Relaxed crystal structures

LuO(OH) (Pnma), relaxed in HSE06:
{"group": "Pnma", "cell": {"a": 11.069, "b": 3.556, "c": 4.254}, "sites": [["Lu", "4c", 0.8439, 0.25, 0.9718], ["O", "4c", 0.7766, 0.25, 0.4725], ["O", "4c", 0.0307, 0.25, 0.2193], ["H", "4c", 0.0384, 0.25, 0.4435]]}

LuO(OH) (P-421m), relaxed in HSE06:
{"group": "P-42_1m", "cell": {"a": 5.468, "c": 5.331}, "sites": [["Lu", "4e", 0.2187, 0.7187, 0.1988], ["O", "2a", 0, 0, 0], ["O", "2c", 0, 0.5, 0.9084], ["O", "4e", 0.3242, 0.8242, 0.6], ["H", "4e", 0.2156, 0.7156, 0.6907]]}

LuO(OH) (Pca21), relaxed in HSE06:
{"group": "Pca2_1", "cell": {"a": 5.492, "b": 5.423, "c": 5.468}, "sites": [["Lu", "4a", 0.0352, 0.3033, 0.25], ["O", "4a", 0.2486, 0.5514, -0.0029], ["O", "4a", 0.392, 0.0812, 0.1499], ["H", "4a", 0.529, 0.1753, 0.2089]]}

LuO(OH) (Pnma), relaxed in HSE06:
{"group": "Pnma", "cell": {"a": 6.049, "b": 3.709, "c": 6.686}, "sites": [["Lu", "4c", 0.2472, 0.25, 0.092], ["O", "4c", 0.3645, 0.25, 0.4172], ["O", "4c", -0.0039, 0.75, 0.349], ["H", "4c", 1.0055, 0.75, 0.2056]]}

LuO(OH) (Pmn21), relaxed in HSE06:
{"group": "Pmn2_1", "cell": {"a": 3.55, "b": 5.48, "c": 4.218}, "sites": [["Lu", "2a", 0, 0.1975, 0], ["O", "2a", 0, 0.0492, 0.4992], ["O", "2a", 0, 0.566, 0.2713], ["H", "2a", 0, 0.6638, 0.0817]]}

LaO(OH) (Pca21), relaxed in HSE06:
{"group": "Pca2_1", "cell": {"a": 5.943, "b": 5.934, "c": 5.871}, "sites": [["La", "4a", 0.0305, 0.2996, 0.25], ["O", "4a", 0.2487, 0.5443, -0.0045], ["O", "4a", 0.405, 0.095, 0.163], ["H", "4a", 0.5287, 0.1868, 0.2142]]}

LuAuO2 (R-3m), relaxed in HSE06:
{"group": "R-3m", "cell": {"a": 3.472, "c": 18.144}, "sites": [["Au", "3a", 0, 0, 0], ["Lu", "3b", 0, 0, 0.5], ["O", "6c", 0, 0, 0.1115]]}

LuO(OH) (Pnma), relaxed in PBEsol:
{"group": "Pnma", "cell": {"a": 10.962, "b": 3.511, "c": 4.228}, "sites": [["Lu", "4c", 0.8443, 0.25, 0.9735], ["O", "4c", 0.7776, 0.25, 0.4726], ["O", "4c", 0.0303, 0.25, 0.2223], ["H", "4c", 0.0391, 0.25, 0.4517]]}

LuO(OH) (P21/c), relaxed in HSE06:
{"group": "P2_1/c", "cell": {"a": 5.572, "b": 5.483, "c": 5.503, "beta": 100.66}, "sites": [["Lu", "4e", 0.1918, 0.0339, 0.2926], ["O", "4e", 0.0498, 0.743, 0.5092], ["O", "4e", 0.4222, 0.1182, 0.7126], ["H", "4e", 0.3538, 0.5205, 0.2828]]}
